Relaxed structures: Ta(110) on ZrN(110) (rock salt structure)

The metal film is strained to fit the substrate, and the learned potential PET-MAD placed it. DFT then relaxed the substrate's upper half and the film's two nearest planes, with the rest of the film rigid.

The substrate's slab alone (18 N and 18 Zr atoms), relaxed in r2SCAN+rVV10:
36
Lattice="3.2365 4.5771 0 -6.4731 4.5771 0 0 0 28.5561" pbc="T T F"
Zr -1.617 2.29 5.529
Zr 1.619 2.29 5.529
N -4.854 4.578 5.5
N -1.617 4.578 5.5
N 1.619 4.578 5.5
Zr -1.617 6.867 5.529
Zr 0.001 0.001 6.931
Zr -3.235 4.578 6.931
Zr 0.001 4.578 6.931
N -3.236 2.29 6.994
N 0.001 2.29 6.994
N -3.236 6.867 6.994
Zr -1.618 2.289 8.633
Zr 1.618 2.289 8.633
N -4.855 4.577 8.634
N -1.618 4.577 8.634
N 1.618 4.577 8.634
Zr -1.618 6.866 8.633
N -3.236 2.289 10.249
N 0.001 2.289 10.249
N -3.236 6.866 10.249
Zr 0.001 0 10.292
Zr -3.236 4.577 10.292
Zr 0.001 4.577 10.292
N -4.855 4.577 11.918
N -1.618 4.577 11.918
N 1.618 4.577 11.918
Zr -1.618 2.288 11.965
Zr 1.618 2.288 11.965
Zr -1.618 6.866 11.965
Zr 0 0 13.375
N -3.236 2.289 13.401
N 0 2.289 13.401
Zr -3.236 4.577 13.375
Zr 0 4.577 13.375
N -3.236 6.866 13.401

The strained film alone (24 Ta atoms), relaxed in r2SCAN+rVV10:
24
Lattice="3.2365 4.5771 0 -6.4731 4.5771 0 0 0 28.5561" pbc="T T F"
Ta -1.369 1.118 15.667
Ta 0.249 3.407 15.667
Ta -2.448 4.169 15.667
Ta -5.145 4.932 15.667
Ta -0.829 6.458 15.667
Ta -3.527 7.221 15.667
Ta 0.789 1.88 17.961
Ta -1.909 2.643 17.961
Ta -4.606 3.406 17.961
Ta 2.407 4.169 17.961
Ta -0.29 4.932 17.961
Ta -2.987 5.695 17.961
Ta -1.368 1.117 20.3
Ta 0.25 3.406 20.3
Ta -2.447 4.168 20.3
Ta -5.144 4.931 20.3
Ta -0.829 6.457 20.3
Ta -3.526 7.22 20.3
Ta 0.79 1.88 22.63
Ta -1.908 2.643 22.63
Ta -4.605 3.406 22.63
Ta 2.408 4.168 22.63
Ta -0.289 4.931 22.63
Ta -2.986 5.694 22.63
